Relaxed surfaces of Hf4ZnN2 (P63/mmc)

Miller indices refer to the conventional cell with roughly a = 3.2 Å, c = 24.3 Å. A slab's termination, or an adsorbate's site, needn't be the most stable one. Unless it was free, the lattice is the bulk crystal's, which may come from another functional.

A (10-10) slab (32 Hf, 16 N and 8 Zn atoms), relaxed in r2SCAN:
56
Lattice="3.2297 0 0 0 24.0517 0 0 0 29.9172" pbc="T T F"
Hf 0 3.806 8.65
Hf 0 8.22 8.65
N 1.615 2.439 9.26
Zn 1.615 6.013 9.328
N 1.615 9.587 9.26
Hf 0 1.275 10.27
Hf 0 10.751 10.27
Hf 1.615 3.737 11.216
Hf 1.615 8.289 11.216
Hf 1.615 13.432 11.397
Hf 1.615 22.646 11.397
Zn 0 6.013 11.462
N 0 2.438 12.114
N 0 9.587 12.114
N 0 14.704 12.194
N 0 21.374 12.194
Hf 1.615 1.173 13.06
Hf 1.615 10.853 13.06
Hf 1.615 15.858 13.236
Hf 1.615 20.22 13.236
Zn 1.615 6.013 13.462
Hf 0 3.731 13.906
Hf 0 8.295 13.906
Hf 0 13.328 14.09
Hf 0 22.75 14.09
Zn 0 18.039 14.197
N 1.615 2.569 14.897
N 1.615 9.457 14.897
N 1.615 14.594 15.02
N 1.615 21.483 15.02
Zn 0 6.013 15.72
Hf 0 1.302 15.827
Hf 0 10.724 15.827
Hf 0 15.757 16.011
Hf 0 20.321 16.011
Zn 1.615 18.039 16.455
Hf 1.615 3.832 16.682
Hf 1.615 8.194 16.682
Hf 1.615 13.199 16.857
Hf 1.615 22.879 16.857
N 0 2.678 17.723
N 0 9.348 17.723
N 0 14.464 17.803
N 0 21.613 17.803
Hf 1.615 1.406 18.52
Hf 1.615 10.62 18.52
Zn 0 18.039 18.455
Hf 1.615 15.763 18.701
Hf 1.615 20.315 18.701
Hf 0 13.301 19.647
Hf 0 22.776 19.647
Zn 1.615 18.039 20.589
N 1.615 14.465 20.657
N 1.615 21.613 20.657
Hf 0 15.832 21.267
Hf 0 20.246 21.267

A (10-10) slab (48 Hf, 24 N and 12 Zn atoms), relaxed in r2SCAN:
84
Lattice="3.2297 0 0 0 24.0517 0 0 0 35.5111" pbc="T T F"
Hf 0 3.807 8.693
Hf 0 8.218 8.693
N 1.615 2.437 9.295
Zn 1.615 6.013 9.337
N 1.615 9.589 9.295
Hf 0 1.271 10.302
Hf 0 10.754 10.302
Hf 1.615 3.728 11.252
Hf 1.615 8.298 11.252
Zn 0 6.013 11.417
Hf 1.615 13.432 11.392
Hf 1.615 22.646 11.392
N 0 2.43 12.161
N 0 9.596 12.161
N 0 14.713 12.165
N 0 21.365 12.165
Hf 1.615 1.154 13.085
Hf 1.615 10.872 13.085
Hf 1.615 15.894 13.172
Hf 1.615 20.184 13.172
Zn 1.615 6.013 13.402
Hf 0 3.717 13.952
Hf 0 8.309 13.952
Hf 0 13.375 14.083
Zn 0 18.039 14.141
Hf 0 22.702 14.083
N 1.615 2.525 14.926
N 1.615 9.501 14.926
N 1.615 14.676 14.989
N 1.615 21.402 14.989
Zn 0 6.013 15.747
Hf 0 1.262 15.879
Hf 0 10.764 15.879
Hf 0 15.848 15.952
Hf 0 20.229 15.952
Hf 1.615 3.812 16.758
Hf 1.615 8.214 16.758
Hf 1.615 13.336 16.845
Zn 1.615 18.039 16.831
Hf 1.615 22.742 16.845
N 0 2.614 17.697
N 0 9.412 17.697
N 0 14.64 17.815
N 0 21.438 17.815
Hf 1.615 1.31 18.667
Zn 1.615 6.013 18.68
Hf 1.615 10.716 18.667
Hf 1.615 15.838 18.753
Hf 1.615 20.24 18.753
Hf 0 3.823 19.559
Hf 0 8.203 19.559
Hf 0 13.288 19.633
Hf 0 22.79 19.633
Zn 0 18.039 19.764
N 1.615 2.65 20.522
N 1.615 9.376 20.522
N 1.615 14.551 20.585
N 1.615 21.527 20.585
Hf 0 1.35 21.428
Zn 0 6.013 21.37
Hf 0 10.676 21.428
Hf 0 15.743 21.559
Hf 0 20.334 21.559
Zn 1.615 18.039 22.109
Hf 1.615 3.868 22.339
Hf 1.615 8.158 22.339
Hf 1.615 13.18 22.427
Hf 1.615 22.898 22.427
N 0 2.687 23.346
N 0 9.339 23.346
N 0 14.456 23.351
N 0 21.622 23.351
Hf 1.615 1.406 24.119
Hf 1.615 10.62 24.119
Zn 0 18.039 24.094
Hf 1.615 15.754 24.259
Hf 1.615 20.324 24.259
Hf 0 13.297 25.209
Hf 0 22.78 25.209
N 1.615 14.463 26.216
Zn 1.615 18.039 26.175
N 1.615 21.615 26.216
Hf 0 15.833 26.818
Hf 0 20.244 26.818

A (10-15) slab (40 Hf, 20 N and 10 Zn atoms), relaxed in r2SCAN:
70
Lattice="3.2297 0 0 1.6148 27.822 0 0 0 26.8992" pbc="T T F"
N 3.23 12.345 7.607
Hf 1.615 4.666 8.426
Hf 3.23 10.501 8.43
N 1.615 20.04 8.505
Hf 3.23 21.535 8.499
Hf 1.615 13.143 8.567
Zn 1.615 16.036 8.569
N 3.23 25.916 8.716
Hf 1.615 27.377 8.749
Zn 1.615 1.871 8.842
Hf 3.23 7.273 8.828
Hf 3.23 18.509 8.77
Hf 1.615 24.36 9.007
N 3.23 5.255 9.795
N 1.615 11.202 9.767
Zn 3.23 14.67 10.625
Hf 3.23 3.288 10.789
Hf 1.615 9.093 10.781
Hf 1.615 20.18 10.832
N 3.23 18.596 10.94
Hf 1.615 17.066 11.114
Hf 3.23 25.992 11.053
Hf 1.615 5.919 11.191
Hf 3.23 11.797 11.213
N 1.615 24.443 11.217
Hf 3.23 22.858 11.303
Zn 3.23 0.493 11.436
N 1.615 3.893 12.22
N 3.23 9.825 12.226
Zn 1.615 13.238 13.138
Hf 3.23 7.755 13.235
Hf 3.23 18.736 13.188
Hf 1.615 1.951 13.277
N 1.615 17.134 13.324
Hf 1.615 24.566 13.42
Hf 3.23 15.613 13.479
Hf 1.615 10.406 13.622
N 3.23 23.045 13.575
Hf 3.23 4.602 13.664
Hf 1.615 21.443 13.711
Zn 3.23 26.941 13.761
N 3.23 2.532 14.673
N 1.615 8.464 14.68
Zn 3.23 11.864 15.463
Hf 1.615 17.321 15.596
Hf 3.23 0.56 15.686
Hf 1.615 6.438 15.708
N 3.23 15.736 15.682
Hf 1.615 14.187 15.846
Hf 3.23 23.113 15.786
N 1.615 21.583 15.96
Hf 1.615 3.264 16.119
Hf 3.23 9.069 16.111
Hf 3.23 19.998 16.067
Zn 1.615 25.509 16.274
N 1.615 1.155 17.132
N 3.23 7.102 17.104
Hf 3.23 15.819 17.893
Hf 3.23 5.084 18.072
Zn 1.615 10.486 18.057
Hf 1.615 21.67 18.129
Hf 3.23 12.802 18.151
N 1.615 14.263 18.184
Zn 3.23 24.142 18.33
Hf 3.23 27.036 18.332
Hf 1.615 18.644 18.4
N 3.23 20.139 18.394
Hf 3.23 1.856 18.469
Hf 1.615 7.691 18.473
N 3.23 0.012 19.292

A (0001) slab (8 Hf, 4 N and 2 Zn atoms), relaxed in r2SCAN with the first 8 atoms held:
14
Lattice="3.2297 0 0 -1.6148 2.797 0 0 0 36.8439" pbc="T T F"
Hf 1.615 0.932 12.216
Hf 0 1.865 14.809
N 0 0 16.108
Hf 1.615 0.932 17.318
Zn 0 1.865 19.526
Hf 1.615 0.932 21.734
N 0 0 22.944
Hf 0 1.865 24.242
Zn 1.615 0.932 7.559
Hf 0 1.865 9.669
N 0 0 10.931
Hf 1.615 0.932 26.851
N 0 0 28.112
Hf 0 1.865 29.363

A (10-14) slab (40 Hf, 20 N and 10 Zn atoms), relaxed in r2SCAN with the first 26 atoms held:
70
Lattice="3.2297 0 0 0 26.5265 0 0 0 27.2192" pbc="T T F"
Hf 0 11.293 11.514
Hf 1.615 13.961 11.727
Hf 1.615 5.488 11.898
Hf 0 8.155 12.111
Hf 0 0.304 12.572
Zn 1.615 2.699 12.658
N 1.615 12.077 12.907
N 1.615 25.34 12.907
Hf 1.615 21.025 12.956
Hf 0 23.77 13.205
N 0 6.192 13.254
N 0 19.455 13.254
Zn 0 15.569 13.503
Hf 1.615 17.965 13.589
Hf 1.615 10.113 14.05
Hf 0 12.781 14.263
Hf 0 4.308 14.434
Hf 1.615 6.976 14.647
Hf 1.615 25.651 15.108
Zn 0 1.52 15.194
N 0 10.897 15.443
N 0 24.16 15.443
Hf 0 19.846 15.492
Hf 1.615 22.59 15.741
N 1.615 5.012 15.79
N 1.615 18.276 15.79
N 1.615 1.03 7.694
Hf 0 2.489 7.658
N 1.615 14.238 8.042
Hf 1.615 23.277 7.998
N 0 21.79 8.168
Hf 0 26.073 8.174
N 0 8.36 8.432
Zn 0 17.909 8.633
Hf 1.615 20.314 8.586
Hf 0 15.105 8.942
Zn 1.615 4.322 8.977
Hf 1.615 12.504 9.055
Hf 0 6.598 9.374
Hf 1.615 9.233 9.359
Hf 1.615 1.401 10.017
N 0 13.285 10.307
N 0 26.414 10.372
Hf 0 22.191 10.466
N 1.615 7.393 10.673
N 1.615 20.639 10.738
Hf 1.615 24.875 10.66
Zn 0 3.544 10.776
Zn 1.615 16.748 10.861
Hf 0 19.139 11.082
Zn 1.615 14.37 15.993
Hf 0 16.747 16.089
Hf 0 8.944 16.599
Hf 1.615 11.597 16.823
Hf 1.615 3.126 16.962
Hf 0 5.805 17.211
Hf 0 24.472 17.62
Zn 1.615 0.352 17.695
N 1.615 9.694 17.947
Hf 1.615 18.582 17.963
N 1.615 22.952 18.026
Hf 0 21.464 18.165
N 0 3.845 18.288
N 0 17.056 18.41
Hf 1.615 15.597 18.529
Zn 0 13.225 18.619
Hf 1.615 7.742 19.058
Hf 0 10.386 19.268
Hf 0 1.973 19.416
Hf 1.615 4.537 19.638

A (10-11) slab (48 Hf, 24 N and 12 Zn atoms), relaxed in r2SCAN:
84
Lattice="3.2297 0 0 1.6148 24.2138 0 0 0 33.9847" pbc="T T F"
Hf 3.23 3.464 8.383
N 1.615 2.043 8.839
Hf 3.23 7.816 8.903
Zn 1.615 5.568 9.269
Hf 3.23 13.252 9.538
N 1.615 9.065 9.644
Hf 3.23 0.777 9.72
N 1.615 14.392 10.358
Hf 3.23 22.218 10.512
Hf 3.23 10.26 10.711
Hf 1.615 3.115 10.928
N 1.615 20.864 11.147
Zn 3.23 5.386 11.323
Hf 1.615 7.678 11.465
Hf 3.23 15.398 11.549
N 3.23 1.735 11.693
Hf 3.23 19.585 12.023
Hf 1.615 12.752 12.077
Hf 1.615 0.368 12.473
N 3.23 8.885 12.473
Zn 1.615 17.371 12.779
N 3.23 13.92 13.189
Hf 1.615 21.99 13.198
Zn 1.615 5.166 13.308
Hf 3.23 2.825 13.613
Hf 1.615 9.983 13.553
N 3.23 20.603 13.957
Hf 3.23 7.383 14.146
Hf 1.615 14.974 14.272
N 1.615 1.53 14.453
Hf 1.615 19.338 14.793
Hf 3.23 12.409 14.877
Hf 3.23 0.171 15.258
N 1.615 8.453 15.254
Zn 3.23 17.058 15.379
Zn 3.23 4.903 15.639
N 1.615 13.576 15.986
Hf 3.23 21.725 15.951
Hf 3.23 9.606 16.346
Hf 1.615 2.609 16.415
N 1.615 20.321 16.776
Hf 1.615 6.965 16.922
Hf 3.23 14.664 17.063
N 3.23 1.308 17.209
Hf 1.615 12.023 17.639
Hf 3.23 19.021 17.57
N 3.23 8.053 17.998
Hf 3.23 24.118 18.034
Zn 1.615 16.726 18.345
Zn 1.615 4.571 18.605
N 3.23 13.176 18.731
Hf 1.615 21.458 18.727
Hf 1.615 9.22 19.108
Hf 3.23 2.291 19.191
N 3.23 20.099 19.531
Hf 3.23 6.655 19.713
Hf 1.615 14.246 19.839
N 1.615 1.026 20.028
Hf 3.23 11.646 20.431
Hf 1.615 18.804 20.372
Zn 3.23 16.463 20.676
N 1.615 7.709 20.796
Hf 1.615 23.853 20.787
Zn 3.23 4.258 21.206
N 1.615 12.744 21.511
Hf 3.23 21.261 21.512
Hf 3.23 8.877 21.908
Hf 1.615 2.044 21.962
N 1.615 19.894 22.292
Hf 1.615 6.231 22.436
Hf 3.23 13.951 22.52
Zn 1.615 16.243 22.661
N 3.23 0.766 22.838
Hf 3.23 18.514 23.056
Hf 1.615 11.369 23.274
Hf 3.23 23.625 23.473
N 3.23 7.237 23.627
N 3.23 12.564 24.341
Hf 1.615 20.852 24.265
Hf 1.615 8.378 24.447
Zn 3.23 16.061 24.715
Hf 1.615 13.813 25.081
N 3.23 19.586 25.145
Hf 1.615 18.165 25.602

A (10-16) slab (40 Hf, 20 N and 10 Zn atoms), relaxed in r2SCAN with the first 27 atoms held:
70
Lattice="3.2297 0 0 0 29.3277 0 0 0 26.4908" pbc="T T F"
Hf 0 0.263 11.323
Hf 0 3.457 11.278
Zn 1.615 8.925 11.683
Hf 1.615 6.048 11.948
N 1.615 12.796 12.109
Hf 0 14.394 12.088
N 0 27.459 12.109
Hf 0 11.269 12.181
Hf 1.615 20.178 12.713
N 1.615 3.988 12.785
Hf 1.615 17.054 12.807
N 0 18.652 12.785
Hf 0 25.4 12.946
Zn 0 22.522 13.212
Hf 1.615 1.856 13.571
Hf 1.615 27.99 13.617
Zn 0 7.325 13.976
Hf 0 4.447 14.242
N 0 11.195 14.403
Hf 1.615 12.793 14.381
N 1.615 25.859 14.403
Hf 1.615 9.669 14.475
Hf 0 18.577 15.007
N 0 2.388 15.079
Hf 0 15.453 15.101
N 1.615 17.051 15.079
Hf 1.615 23.799 15.24
N 1.615 16.073 7.533
Hf 0 17.543 7.62
Hf 0 14.495 7.723
N 0 21.913 8.121
Hf 1.615 20.335 8.309
Hf 1.615 23.365 8.263
N 1.615 6.934 8.392
Hf 0 28.599 8.443
Zn 0 25.706 8.592
Hf 1.615 5.026 9.039
Hf 1.615 1.829 9.102
Hf 0 7.633 9.424
Zn 0 10.463 9.57
Hf 1.615 12.883 9.863
N 0 14.431 9.862
Hf 1.615 16.015 9.86
N 1.615 29.061 9.867
N 0 5.611 10.444
Hf 0 18.656 10.492
N 1.615 20.247 10.517
Hf 0 21.807 10.463
Hf 1.615 27 10.633
Zn 1.615 24.128 10.975
Zn 1.615 20.909 15.629
Zn 1.615 6.18 15.738
Hf 0 0.305 15.876
Hf 0 26.437 15.92
Hf 1.615 2.906 16.557
Hf 0 11.223 16.617
N 0 24.259 16.744
Hf 0 8.236 16.76
N 1.615 9.66 16.854
N 1.615 0.816 17.293
Hf 1.615 13.943 17.312
Hf 1.615 16.973 17.254
Zn 0 5.151 17.358
N 0 15.442 17.419
Zn 0 19.391 17.623
Hf 0 22.242 17.789
Hf 1.615 24.847 18.138
Hf 1.615 28.064 18.088
Hf 0 1.267 18.729
N 1.615 22.953 18.815

A (10-14) slab (40 Hf, 20 N and 10 Zn atoms), relaxed in r2SCAN with the first 25 atoms held:
70
Lattice="3.2297 0 0 0 26.5265 0 0 0 27.8928" pbc="T T F"
Hf 1.615 22.59 11.727
N 1.615 5.012 11.776
N 1.615 18.276 11.776
Zn 1.615 14.39 12.025
Hf 0 16.785 12.111
Hf 0 8.934 12.572
Hf 1.615 11.601 12.785
Hf 1.615 3.128 12.956
Hf 0 5.796 13.169
Hf 0 24.472 13.63
Zn 1.615 0.34 13.716
N 1.615 9.718 13.965
Hf 1.615 18.666 14.014
N 1.615 22.981 13.965
N 0 3.833 14.312
N 0 17.096 14.312
Hf 0 21.411 14.263
Zn 0 13.21 14.561
Hf 1.615 15.605 14.647
Hf 1.615 7.754 15.108
Hf 0 10.422 15.321
Hf 0 1.949 15.492
Hf 1.615 4.616 15.705
Hf 1.615 23.292 16.166
Zn 0 25.687 16.252
Hf 0 11.174 7.665
Hf 1.615 5.464 7.963
Hf 0 8.099 8.168
Zn 1.615 2.652 8.623
Hf 0 0.298 8.693
N 1.615 11.995 8.815
N 1.615 25.371 8.813
Hf 1.615 20.989 9.07
N 0 19.502 9.22
N 0 6.172 9.285
Hf 0 23.848 9.269
Hf 1.615 18.004 9.623
Zn 0 15.573 9.669
Hf 1.615 10.038 10.04
Hf 0 12.749 10.183
Hf 0 4.288 10.404
Hf 1.615 6.944 10.628
Hf 1.615 25.681 11.135
Zn 0 1.527 11.233
N 0 10.914 11.424
Hf 0 19.855 11.522
N 0 24.155 11.453
N 0 8.507 16.473
N 0 21.782 16.484
Hf 0 17.517 16.561
N 1.615 15.948 16.826
Hf 1.615 20.222 16.752
N 1.615 2.629 16.909
Zn 1.615 12.06 17.035
Hf 0 14.421 17.169
Hf 0 6.642 17.723
Hf 1.615 9.313 17.801
Hf 1.615 0.794 18.248
Hf 0 3.409 18.169
Hf 0 22.085 18.637
Zn 1.615 24.512 18.606
Hf 1.615 16.298 19.009
N 1.615 20.599 19.052
N 0 1.656 19.154
N 1.615 7.457 19.174
Hf 0 19.118 19.217
Zn 0 11.09 19.414
N 0 14.802 19.492
Hf 1.615 13.358 19.628
Hf 0 8.39 20.169

A (1 0 -1 10) slab (48 Hf, 24 N and 12 Zn atoms), relaxed in r2SCAN with the first 28 atoms held:
84
Lattice="3.2297 0 0 0 36.8889 0 0 0 25.0253" pbc="T T F"
Hf 1.615 8.253 11.147
Hf 1.615 30.453 11.226
Zn 1.615 23.137 11.297
Hf 1.615 1.132 11.447
Hf 1.615 15.82 11.368
N 0 9.749 11.457
N 1.615 28.193 11.457
N 0 17.374 11.745
N 1.615 35.818 11.745
Hf 1.615 11.302 11.834
Hf 1.615 25.99 11.755
Zn 1.615 3.985 11.905
Hf 1.615 33.558 11.976
Hf 1.615 18.87 12.054
Hf 0 6.132 12.971
Hf 0 28.333 13.049
Zn 0 21.016 13.121
Hf 0 13.7 13.192
N 1.615 7.628 13.281
N 0 26.072 13.281
Hf 0 35.9 13.27
N 1.615 15.253 13.568
Hf 0 23.869 13.579
N 0 33.697 13.568
Zn 0 1.865 13.728
Hf 0 9.181 13.657
Hf 0 31.437 13.8
Hf 0 16.749 13.878
Hf 1.615 12.508 7.627
Hf 1.615 5.066 7.746
Hf 1.615 34.516 7.726
N 0 14.075 7.809
Hf 1.615 19.851 7.828
N 0 21.425 7.885
N 1.615 32.438 8.002
Hf 1.615 30.359 8.13
N 1.615 3.087 8.232
Hf 1.615 15.5 8.222
Hf 1.615 22.819 8.303
Hf 1.615 0.922 8.385
Zn 1.615 7.947 8.407
Zn 1.615 26.057 8.635
Hf 0 10.371 9.281
Hf 0 32.568 9.47
Hf 0 3.239 9.631
Hf 0 17.892 9.602
N 0 30.348 9.64
N 1.615 11.892 9.676
Zn 0 24.579 9.845
N 0 1.017 9.879
N 1.615 19.432 9.95
Hf 0 28.11 9.88
Zn 0 6.105 10.009
Hf 0 13.436 10.062
Hf 0 35.651 10.119
Hf 0 20.98 10.204
Hf 1.615 4.022 14.822
Hf 1.615 26.239 14.906
Hf 1.615 11.566 14.963
Zn 1.615 18.897 15.016
N 0 5.57 15.075
N 1.615 23.984 15.147
Hf 1.615 33.78 15.145
Zn 1.615 0.422 15.18
N 0 13.11 15.349
Hf 1.615 7.11 15.424
Hf 1.615 21.763 15.395
N 1.615 31.543 15.385
Hf 1.615 29.322 15.555
Hf 1.615 14.63 15.745
Zn 0 35.833 16.391
Zn 0 17.055 16.618
Hf 0 24.08 16.64
Hf 0 2.182 16.722
Hf 0 9.501 16.803
N 0 21.914 16.793
Hf 0 31.531 16.896
N 0 29.452 17.023
N 1.615 3.577 17.141
Hf 0 5.151 17.198
N 1.615 10.926 17.216
Hf 0 19.936 17.279
Hf 0 27.374 17.299
Hf 0 12.494 17.399

A (10-17) slab (40 Hf, 20 N and 10 Zn atoms), relaxed in r2SCAN with the first 26 atoms held:
70
Lattice="3.2297 0 0 1.6148 31.0132 0 0 0 25.5888" pbc="T T F"
Hf 3.23 24.367 11.082
N 3.23 3.783 11.156
N 1.615 25.962 11.179
Hf 3.23 27.49 11.22
Zn 1.615 14.578 11.529
Hf 1.615 11.689 11.581
Hf 3.23 1.667 11.838
Zn 1.615 29.791 11.891
Hf 3.23 16.879 12.2
N 1.615 18.406 12.241
N 1.615 9.573 12.263
Hf 3.23 20.002 12.337
Hf 1.615 4.201 12.699
Hf 1.615 7.389 12.89
N 1.615 2.017 13.325
Hf 1.615 22.601 13.251
N 3.23 24.197 13.348
Hf 1.615 25.724 13.389
Zn 3.23 12.813 13.698
Hf 3.23 9.923 13.75
Hf 3.23 30.914 14.007
Zn 3.23 28.025 14.06
N 3.23 7.807 14.432
Hf 1.615 15.113 14.369
N 3.23 16.641 14.41
Hf 1.615 18.236 14.507
Hf 3.23 5.178 7.598
N 1.615 21.966 7.915
Hf 3.23 20.395 7.992
N 1.615 12.813 8.099
Hf 3.23 23.432 8.101
Hf 1.615 7.655 8.416
Hf 1.615 10.864 8.612
Zn 3.23 1.206 8.672
N 3.23 27.677 8.847
Hf 1.615 26.106 8.971
Hf 1.615 29.09 9.047
N 1.615 5.517 9.059
Hf 3.23 13.441 9.177
Zn 3.23 16.254 9.538
Hf 1.615 3.378 9.647
Hf 1.615 18.649 10.015
N 3.23 11.345 10.051
N 3.23 20.194 10.121
Zn 1.615 0.055 10.214
Hf 1.615 21.777 10.23
Hf 3.23 5.925 10.51
Hf 3.23 9.109 10.71
Hf 3.23 2.481 14.879
Hf 3.23 5.665 15.078
Zn 1.615 11.535 15.375
Hf 3.23 20.826 15.358
N 3.23 0.245 15.538
N 1.615 22.409 15.468
Hf 3.23 23.954 15.574
Hf 1.615 8.212 15.942
Zn 1.615 26.349 16.051
Hf 1.615 29.162 16.411
N 1.615 6.073 16.53
Hf 3.23 13.513 16.542
Hf 3.23 16.497 16.618
N 1.615 14.926 16.741
Zn 3.23 10.384 16.917
Hf 1.615 0.725 16.977
Hf 1.615 3.935 17.173
Hf 1.615 19.171 17.488
N 3.23 29.79 17.49
Hf 1.615 22.208 17.597
N 3.23 20.637 17.674
Hf 3.23 6.412 17.991

A (10-16) slab (40 Hf, 20 N and 10 Zn atoms), relaxed in r2SCAN:
70
Lattice="3.2297 0 0 0 29.3277 0 0 0 25.9373" pbc="T T F"
N 0 14.799 7.45
N 1.615 0.142 7.894
Hf 0 1.619 7.91
Hf 1.615 6.96 7.92
Hf 0 12.908 8.181
Hf 0 27.912 8.226
Zn 1.615 3.983 8.285
Hf 0 9.584 8.435
Hf 1.615 15.559 8.442
Zn 1.615 18.6 8.555
N 1.615 22.717 8.888
Hf 0 21.188 9.01
Hf 0 24.222 9.083
N 0 7.516 9.303
N 1.615 13.542 9.54
Hf 1.615 0.298 10.224
Hf 0 5.494 10.197
Hf 1.615 11.362 10.447
Hf 1.615 26.514 10.415
N 0 28.111 10.4
Zn 0 17.04 10.496
Zn 0 2.668 10.569
Hf 1.615 8.108 10.727
Hf 0 14.061 11.017
Hf 1.615 19.448 11.153
N 0 20.989 11.163
Hf 1.615 22.622 11.241
N 1.615 6.028 11.655
N 0 12.024 11.927
Hf 1.615 3.99 12.57
Hf 0 24.913 12.563
N 1.615 26.549 12.627
Hf 0 28.091 12.566
Hf 0 9.886 12.812
Zn 1.615 1.128 12.958
Zn 1.615 15.396 12.98
Hf 0 6.638 13.126
N 1.615 19.302 13.311
Hf 1.615 12.534 13.368
Hf 0 17.76 13.371
Hf 0 20.939 13.374
N 0 4.5 14.011
N 1.615 10.496 14.283
Hf 1.615 23.23 14.696
N 0 24.862 14.775
Hf 1.615 26.403 14.784
Hf 0 2.463 14.921
Hf 1.615 8.416 15.211
Zn 0 13.856 15.368
Zn 0 28.812 15.442
Hf 1.615 5.162 15.491
N 0 17.74 15.538
Hf 1.615 19.337 15.522
Hf 0 11.03 15.74
Hf 1.615 16.226 15.713
N 1.615 2.982 16.398
N 0 9.008 16.635
Hf 0 21.629 16.854
Hf 0 24.664 16.927
N 1.615 23.135 17.05
Zn 1.615 27.252 17.383
Hf 1.615 0.965 17.495
Hf 0 6.94 17.503
Zn 1.615 12.541 17.652
Hf 0 17.939 17.711
Hf 0 3.615 17.756
Hf 1.615 9.564 18.017
Hf 0 14.905 18.027
N 1.615 16.382 18.044
N 0 1.725 18.488

A (20-21) slab (64 Hf, 32 N and 16 Zn atoms), relaxed in r2SCAN with the first 68 atoms held:
112
Lattice="3.2297 0 0 1.6148 48.1847 0 0 0 30.5901" pbc="T T F"
N 3.23 2.266 11.955
Hf 3.23 34.506 11.962
Hf 1.615 22.446 12.195
Hf 3.23 39.599 12.258
N 3.23 9.091 12.352
Hf 1.615 27.539 12.491
Hf 3.23 44.007 12.515
N 3.23 14.271 12.653
Hf 1.615 31.947 12.747
Hf 1.615 0.916 12.811
Hf 1.615 37.041 13.043
Zn 1.615 5.624 13.085
N 3.23 21.096 13.05
Zn 1.615 41.749 13.317
Hf 1.615 10.332 13.358
N 3.23 26.277 13.351
Hf 1.615 46.457 13.591
Hf 1.615 15.425 13.654
N 3.23 33.102 13.748
Hf 3.23 3.366 13.887
Hf 1.615 19.834 13.911
N 3.23 38.282 14.05
Hf 3.23 7.774 14.143
Hf 1.615 24.927 14.207
Hf 3.23 12.867 14.44
N 3.23 45.107 14.446
Zn 1.615 29.635 14.481
N 1.615 2.103 14.748
Zn 3.23 17.575 14.713
Hf 1.615 34.344 14.754
Hf 3.23 22.284 14.987
N 1.615 8.928 15.144
Hf 1.615 39.437 15.051
Hf 3.23 27.377 15.283
Hf 1.615 43.845 15.307
N 1.615 14.109 15.446
Hf 3.23 31.785 15.54
Hf 3.23 0.753 15.603
N 1.615 20.934 15.843
Hf 3.23 36.878 15.836
Zn 3.23 5.462 15.877
N 1.615 26.114 16.144
Zn 3.23 41.587 16.109
Hf 3.23 10.17 16.151
Hf 3.23 15.263 16.447
Hf 3.23 46.295 16.383
N 1.615 32.939 16.541
Hf 1.615 3.203 16.679
Hf 3.23 19.671 16.703
N 1.615 38.12 16.842
Hf 1.615 7.612 16.936
Hf 3.23 24.764 16.999
Hf 1.615 12.705 17.232
N 1.615 44.945 17.239
Zn 3.23 29.473 17.273
N 3.23 1.941 17.54
Zn 1.615 17.413 17.506
Hf 3.23 34.181 17.547
Hf 1.615 22.121 17.779
Hf 3.23 39.274 17.843
N 3.23 8.766 17.937
Hf 1.615 27.215 18.075
Hf 3.23 43.682 18.099
N 3.23 13.947 18.238
Hf 1.615 31.623 18.332
Hf 1.615 0.591 18.395
N 3.23 20.771 18.635
Hf 1.615 36.716 18.628
Hf 3.23 3.676 8.482
Hf 3.23 8.096 8.736
Zn 1.615 5.867 8.942
N 1.615 2.318 9.073
N 1.615 9.376 9.483
Hf 3.23 27.669 9.869
Hf 3.23 1.123 10.043
Hf 3.23 32.078 10.144
Zn 1.615 29.851 10.269
Hf 3.23 37.307 10.44
N 1.615 26.33 10.472
Hf 3.23 10.448 10.585
Zn 3.23 5.751 10.907
N 1.615 33.282 10.904
Hf 3.23 46.595 10.928
Hf 1.615 3.519 11.086
N 1.615 38.511 11.164
Hf 1.615 7.947 11.342
Hf 3.23 25.127 11.444
N 1.615 45.254 11.593
Hf 1.615 13.027 11.791
Zn 3.23 29.768 12.236
Zn 1.615 41.454 18.354
Hf 1.615 10.011 18.799
N 3.23 25.968 18.997
Hf 1.615 46.095 19.146
Hf 1.615 15.09 19.248
N 3.23 32.711 19.427
Hf 1.615 19.518 19.504
Zn 3.23 17.286 19.683
Hf 1.615 24.627 19.662
N 3.23 37.94 19.686
Hf 3.23 12.589 20.005
Hf 1.615 33.915 20.15
N 3.23 44.892 20.118
Zn 3.23 41.371 20.321
Hf 1.615 39.144 20.446
Hf 3.23 21.914 20.547
Hf 1.615 43.553 20.721
N 1.615 13.661 21.107
N 1.615 20.719 21.517
Zn 1.615 17.17 21.648
Hf 3.23 14.941 21.854
Hf 3.23 19.361 22.108
